Relaxed surfaces of GaCdCuS3 (Cc)

Miller indices refer to the conventional cell with roughly a = 6.7 Å, b = 11.6 Å, c = 6.7 Å, beta = 109.5°. A slab's termination, or an adsorbate's site, needn't be the most stable one. Unless it was free, the lattice is the bulk crystal's, which may come from another functional.

A (101) slab (12 Cd, 12 Cu, 12 Ga and 36 S atoms), relaxed in r2SCAN+rVV10 with the first 24 atoms held:
72
Lattice="10.6473 0 0 0 11.7349 0 0 0 24.4482" pbc="T T F"
S 6.7 6.842 11.104
S 1.376 10.761 11.104
Ga 2.633 0.98 11.188
Ga 7.957 4.887 11.188
Cd 7.917 1.096 11.258
S 1.197 2.71 11.275
S 6.521 3.158 11.275
Cd 2.593 4.771 11.258
Cu 8.027 8.734 11.264
Cu 2.703 8.868 11.264
S 1.377 6.989 11.387
S 6.701 10.614 11.387
S 4.022 0.974 13.061
S 9.346 4.893 13.061
Ga 10.603 6.848 13.145
Ga 5.279 10.754 13.145
Cu 5.349 2.866 13.221
Cu 0.026 3.001 13.221
Cd 5.239 6.964 13.215
S 9.167 8.577 13.232
S 3.843 9.025 13.232
Cd 10.563 10.638 13.215
S 9.347 1.121 13.344
S 4.023 4.746 13.344
S 6.512 2.701 7.143
S 1.188 3.166 7.143
S 1.381 6.818 7.053
S 6.704 10.784 7.053
S 6.537 7.026 7.299
S 1.213 10.577 7.299
Ga 7.642 0.906 7.727
Cd 2.258 1.03 7.734
Cd 7.581 4.837 7.734
Ga 2.318 4.962 7.727
Cu 2.268 8.677 7.87
Cu 7.592 8.925 7.87
S 9.42 1.008 9.137
S 4.096 4.86 9.137
Cu 0.2 2.92 9.215
Cu 5.523 2.947 9.215
Ga 5.322 6.903 9.175
Cd 0.037 6.965 9.207
Cd 5.36 10.638 9.207
Ga 10.646 10.699 9.175
S 4.078 1.118 9.428
S 9.401 4.75 9.428
S 3.901 8.632 9.367
S 9.225 8.971 9.367
S 1.366 6.845 15.006
S 6.69 10.757 15.006
Ga 7.913 1.02 15.123
S 6.533 2.785 15.126
S 1.21 3.082 15.126
Ga 2.589 4.847 15.123
S 6.716 6.995 15.317
Cu 2.793 8.707 15.284
Cu 8.116 8.895 15.284
S 1.392 10.608 15.317
Cd 2.733 1.122 15.395
Cd 8.056 4.746 15.395
Cu 4.888 2.868 16.625
Cu 10.212 3 16.625
Ga 4.882 6.839 16.567
Ga 10.206 10.763 16.567
Cd 10.25 6.852 16.859
Cd 4.927 10.75 16.859
S 9.212 0.986 17.011
S 3.889 4.881 17.011
S 3.809 8.58 17.341
S 9.133 9.023 17.341
S 3.945 1.112 17.564
S 9.269 4.755 17.564

A (33-1) slab (12 Cd, 12 Cu, 12 Ga and 36 S atoms), relaxed in r2SCAN+rVV10 with the first 24 atoms held:
72
Lattice="6.7398 0 0 0.3661 18.8605 0 0 0 24.3223" pbc="T T F"
S 0.828 2.259 11.041
S 5.389 5.402 11.037
Ga 5.392 3.072 11.135
Cu 3.261 6.316 11.087
S 3.516 8.581 11.141
Cd 1.162 9.392 11.138
S 1.221 11.92 11.105
Ga 1.208 18.789 11.132
S 5.526 15.068 11.246
Cu 3.327 15.748 11.153
Cd 5.51 12.539 11.255
S 3.309 18.019 11.361
Cu 4.227 0.095 13.01
S 2.187 5.699 13.029
S 2.16 14.898 12.965
S 6.721 18.042 12.961
S 4.482 2.36 13.065
Cd 2.128 3.171 13.062
Cu 4.293 9.528 13.076
Ga 2.174 12.568 13.056
Ga 6.724 15.711 13.058
Cd 6.476 6.318 13.178
S 6.492 8.848 13.17
S 4.275 11.798 13.285
S 1.44 2.186 6.992
S 3.569 17.746 7.09
S 5.685 5.53 7.214
S 1.084 11.671 7.151
S 5.653 14.692 7.22
S 3.274 8.737 7.289
Cu 1.477 0.133 7.747
Cd 6.062 3.056 7.667
Cd 3.423 6.325 7.838
Ga 5.955 12.527 7.796
Cu 1.305 9.604 7.898
Ga 3.727 15.723 7.864
Cu 2.142 12.362 9.032
Cu 1.909 2.97 9.055
S 6.576 8.49 9.144
S 4.386 11.622 9.129
Ga 6.617 6.15 9.16
Ga 4.378 9.259 9.154
Cd 6.962 15.721 9.249
S 6.985 18.206 9.164
Cd 4.453 18.816 9.236
S 4.213 2.479 9.299
S 2.473 14.654 9.298
S 1.932 5.286 9.479
S 3.149 8.682 14.873
S 0.936 11.825 14.891
S 5.76 14.967 14.946
S 3.471 18.298 14.886
Ga 3.145 6.38 14.99
Ga 0.973 9.486 14.995
S 0.672 2.538 15.112
Cu 5.15 3.25 15.095
Cu 5.446 12.648 15.14
S 5.23 5.526 15.203
Cd 3.381 15.721 15.185
Cd 1.03 18.805 15.203
Cu 6.795 6.615 16.324
Ga 2.244 3.47 16.351
Cu 6.927 16.176 16.439
Ga 4.324 0.327 16.479
Cd 4.701 9.899 16.472
Cd 2.39 12.993 16.686
S 2.007 5.622 16.854
S 6.858 8.753 16.922
S 4.122 2.494 17.049
S 4.623 12.174 17.217
S 2.075 15.351 17.239
S 6.474 18.203 17.266

A (22-1) slab (8 Cd, 8 Cu, 8 Ga and 24 S atoms), relaxed in r2SCAN+rVV10 with the first 18 atoms held:
48
Lattice="6.7398 0 0 1.332 12.7853 0 0 0 25.5955" pbc="T T F"
Cd 4.426 10.275 10.97
S 6.78 9.474 11.095
Cu 6.525 7.226 11.381
S 1.913 6.315 11.47
S 4.092 3.208 11.947
Ga 1.916 4.026 11.917
Ga 4.106 0.918 12.388
S 6.207 0.191 12.73
Cu 7.557 10.701 12.865
S 3.016 10.042 13.06
S 5.451 6.909 13.395
Cd 3 7.543 13.449
Cd 5.392 4.414 13.807
S 1.006 3.613 13.932
Cu 0.751 1.366 14.219
S 2.879 0.455 14.308
S 6.39 10.133 14.785
Ga 4.214 10.951 14.755
S 6.618 9.112 7.181
S 2.178 5.869 7.69
S 4.633 2.565 7.96
Cu 4.684 9.226 8.019
Cd 6.691 6.835 8.19
Cd 2.502 3.473 8.497
S 7.856 12.23 8.489
Cu 4.708 0.635 9.004
Ga 7.543 10.11 9.016
S 2.98 9.052 9.267
Ga 3.14 6.747 9.509
Cu 5.17 3.611 9.872
S 5.206 5.96 9.949
S 0.712 3.122 10.243
Cd 0.666 0.576 10.506
S 4.513 12.775 10.556
Ga 6.39 7.862 15.233
S 1.747 7.102 15.584
Cu 1.639 4.828 15.791
S 3.898 4.147 15.912
Cd 1.275 11.46 16.126
S 6.274 1.127 16.231
Cd 3.788 1.604 16.42
Cu 3.3 8.353 16.533
S 3.419 10.561 16.825
Ga 5.444 5.241 17.025
S 5.251 7.447 17.204
Ga 0.86 2.213 17.645
S 0.6 4.428 17.854
S 2.586 1.334 18.545

A (11-1) slab (6 Cd, 6 Cu, 6 Ga and 18 S atoms), relaxed in r2SCAN+rVV10 with the first 12 atoms held:
36
Lattice="6.7398 0 0 2.2979 7.4837 0 0 0 27.9913" pbc="T T F"
Cu 4.227 0.79 12.038
Cu 5.259 4.567 12.094
S 7.458 4.032 12.524
S 8.653 7.464 12.466
Ga 1.916 5.515 13.747
Cd 0.702 1.867 13.831
S 3.153 1.259 14.021
S 4.092 4.77 14.085
Cd 5.392 6.591 15.349
Ga 4.106 2.818 15.361
S 7.746 5.898 15.768
S 6.207 2.275 15.953
S 4.364 0.93 7.364
S 5.64 4.261 7.396
Cu 2.44 1.352 8.135
Cu 3.772 5.001 8.078
Ga 5.303 2.467 8.745
Cd 6.332 6.306 8.737
S 2.097 5.68 9.208
S 0.747 1.683 9.377
Cd 2.174 3.502 10.537
Ga 3.176 7.167 10.556
S 4.512 2.743 10.88
S 5.29 6.607 11.055
Cu 6.315 0.208 16.889
Cu 7.464 3.933 16.931
S 2.882 3.13 17.319
S 4.031 7.122 17.403
Ga 2.877 1.179 18.632
S 5.085 0.435 18.842
S 6.276 4.338 18.918
Cd 3.809 5.021 18.866
Ga 7.617 5.874 19.798
Cd 6.771 2.029 19.852
S 2.227 1.578 20.677
S 2.611 5.519 20.966
